Relaxed surfaces of SrMn2F6 (Pnma)

Miller indices refer to the conventional cell with roughly a = 11.6 Å, b = 7.9 Å, c = 5.6 Å. A slab's termination, or an adsorbate's site, needn't be the most stable one. Unless it was free, the lattice is the bulk crystal's, which may come from another functional.

A (201) slab (120 F, 40 Mn and 20 Sr atoms), relaxed in r2SCAN+rVV10+U with the first 72 atoms held:
180
Lattice="7.8748 0 0 0 16.1078 0 0 0 35.4206" pbc="T T F"
Sr 1.969 8.583 13.883
F 5.906 5.19 14.301
F 0.305 6.851 14.534
F 3.632 6.851 14.534
F 4.457 12.071 14.507
F 7.355 12.071 14.507
F 0.305 14.977 14.458
F 3.632 14.977 14.458
F 1.969 1.439 14.565
Mn 0.041 4.737 14.743
Mn 3.896 4.737 14.743
Mn 3.979 1.018 15.038
Mn 7.834 1.018 15.038
Sr 5.906 13.967 15.179
F 5.906 0.298 15.343
F 1.969 4.464 15.477
F 4.457 2.923 15.652
F 7.355 2.923 15.652
F 0.52 9.341 15.746
F 3.418 9.341 15.746
F 5.906 7.799 15.921
F 1.969 11.966 16.054
Sr 1.969 14.404 16.218
Mn 0.041 11.246 16.36
Mn 3.896 11.246 16.36
Mn 3.979 7.527 16.654
Mn 7.834 7.527 16.654
F 5.906 10.824 16.833
F 0.52 0.192 16.891
F 3.418 0.192 16.891
F 4.243 5.413 16.864
F 7.57 5.413 16.864
F 4.243 13.395 16.939
F 7.57 13.395 16.939
F 1.969 7.073 17.097
Sr 5.906 3.681 17.515
Sr 1.969 4.739 17.905
F 5.906 1.346 18.324
F 4.457 8.227 18.53
F 7.355 8.227 18.53
F 0.305 11.132 18.481
F 3.632 11.132 18.481
F 0.305 3.006 18.557
F 3.632 3.006 18.557
F 1.969 13.702 18.587
Mn 0.041 0.892 18.766
Mn 3.896 0.892 18.766
Mn 3.979 13.281 19.061
Mn 7.834 13.281 19.061
Sr 5.906 10.122 19.202
F 5.906 12.561 19.366
F 1.969 0.62 19.499
F 4.457 15.186 19.675
F 7.355 15.186 19.675
F 0.52 5.496 19.768
F 3.418 5.496 19.768
F 5.906 3.955 19.944
F 1.969 8.121 20.077
Sr 1.969 10.56 20.241
Mn 0.041 7.401 20.383
Mn 3.896 7.401 20.383
Mn 3.979 3.683 20.677
Mn 7.834 3.683 20.677
F 4.243 1.569 20.887
F 7.57 1.569 20.887
F 5.906 6.98 20.856
F 0.52 12.456 20.914
F 3.418 12.456 20.914
F 4.243 9.55 20.962
F 7.57 9.55 20.962
F 1.969 3.229 21.119
Sr 5.906 15.944 21.538
F 0.351 0.935 7.825
F 3.587 0.934 7.824
F 1.968 3.558 7.751
F 5.907 15.086 7.863
Mn 0.093 2.811 8.401
Mn 3.844 2.811 8.401
Sr 1.969 6.065 8.396
Mn 4.016 15.2 8.554
Mn 7.798 15.201 8.555
F 5.906 2.47 8.734
F 4.129 13.078 8.848
F 7.683 13.078 8.849
F 1.969 14.728 8.836
F 4.068 4.824 8.885
F 7.744 4.825 8.885
F 0.476 7.803 8.866
F 3.462 7.803 8.867
Sr 5.906 11.643 9.626
Sr 1.969 12.531 9.914
F 5.906 9.235 10.22
F 0.317 2.655 10.478
F 3.62 2.654 10.478
F 0.293 10.764 10.475
F 3.645 10.765 10.475
F 4.463 15.846 10.472
F 7.349 15.847 10.472
Mn 0.027 8.601 10.637
Mn 3.911 8.601 10.637
F 1.968 5.238 10.656
Mn 4.016 4.873 11.012
Mn 7.795 4.874 11.013
Sr 5.906 1.657 11.115
F 5.906 4.101 11.313
F 1.969 8.402 11.428
F 4.466 6.789 11.605
F 7.346 6.789 11.605
F 0.522 13.188 11.773
F 3.416 13.188 11.773
F 5.906 11.726 11.978
F 1.969 15.814 12.011
Sr 1.969 2.163 12.229
Mn 0.04 15.107 12.345
Mn 3.898 15.107 12.345
Mn 3.964 11.355 12.65
Mn 7.848 11.355 12.65
F 4.25 9.266 12.817
F 7.562 9.266 12.817
F 5.906 14.689 12.812
F 4.251 1.131 12.915
F 7.562 1.131 12.915
F 0.496 4.052 12.866
F 3.441 4.052 12.866
F 1.969 10.927 13.106
Sr 5.906 7.53 13.48
Sr 1.969 0.889 21.941
F 5.906 13.6 22.315
F 0.313 7.288 22.506
F 3.624 7.288 22.506
F 4.434 4.367 22.555
F 7.379 4.367 22.555
F 1.969 9.838 22.609
F 0.313 15.261 22.604
F 3.625 15.261 22.604
Mn 0.027 13.172 22.77
Mn 3.911 13.172 22.77
Mn 3.977 9.419 23.076
Mn 7.835 9.419 23.076
Sr 5.906 6.256 23.192
F 5.906 8.713 23.409
F 1.969 12.8 23.442
F 4.459 11.339 23.648
F 7.352 11.339 23.648
F 0.529 1.63 23.815
F 3.409 1.63 23.815
F 5.906 0.017 23.993
F 1.969 4.318 24.107
Sr 1.969 6.762 24.306
Mn 0.079 3.545 24.408
Mn 3.859 3.546 24.408
F 5.906 3.181 24.765
Mn 3.964 15.926 24.783
Mn 7.848 15.926 24.784
F 4.255 5.765 24.942
F 7.558 5.764 24.942
F 0.525 8.68 24.949
F 3.412 8.68 24.949
F 4.23 13.762 24.945
F 7.582 13.762 24.945
F 1.969 15.292 25.2
Sr 5.906 11.996 25.507
Sr 1.969 12.884 25.794
F 0.131 3.594 26.536
F 3.807 3.595 26.536
F 4.413 0.616 26.554
F 7.399 0.616 26.554
F 5.906 9.799 26.585
F 0.192 11.449 26.572
F 3.745 11.449 26.573
F 1.969 5.949 26.687
Mn 0.077 9.326 26.866
Mn 3.859 9.327 26.866
Sr 5.906 2.354 27.024
Mn 4.031 5.608 27.019
Mn 7.782 5.608 27.019
F 4.288 7.485 27.597
F 7.523 7.484 27.596
F 1.968 9.441 27.557
F 5.906 4.861 27.67
